Relaxed crystal structures

Rb2CdCl2F2 (I4/mmm), relaxed in r2SCAN+rVV10:
{"group": "I4/mmm", "cell": {"a": 4.551, "c": 15.611}, "sites": [["Rb", "4e", 0, 0, 0.3743], ["Cd", "2a", 0, 0, 0], ["Cl", "4e", 0, 0, 0.1636], ["F", "4c", 0, 0.5, 0]]}

Cs2BaF4 (I4/mmm), relaxed in r2SCAN+rVV10:
{"group": "I4/mmm", "cell": {"a": 4.999, "c": 14.88}, "sites": [["Cs", "4e", 0, 0, 0.3554], ["Ba", "2a", 0, 0, 0], ["F", "4e", 0, 0, 0.1705], ["F", "4c", 0, 0.5, 0]]}

K2HgF4 (I4/mmm), relaxed in r2SCAN+rVV10:
{"group": "I4/mmm", "cell": {"a": 4.525, "c": 13.048}, "sites": [["K", "4e", 0, 0, 0.3616], ["Hg", "2a", 0, 0, 0], ["F", "4e", 0, 0, 0.1707], ["F", "4c", 0, 0.5, 0]]}

Rb2PbF4 (I4/mmm), relaxed in r2SCAN+rVV10:
{"group": "I4/mmm", "cell": {"a": 4.749, "c": 14.071}, "sites": [["Rb", "4e", 0, 0, 0.357], ["Pb", "2a", 0, 0, 0], ["F", "4e", 0, 0, 0.1706], ["F", "4c", 0, 0.5, 0]]}
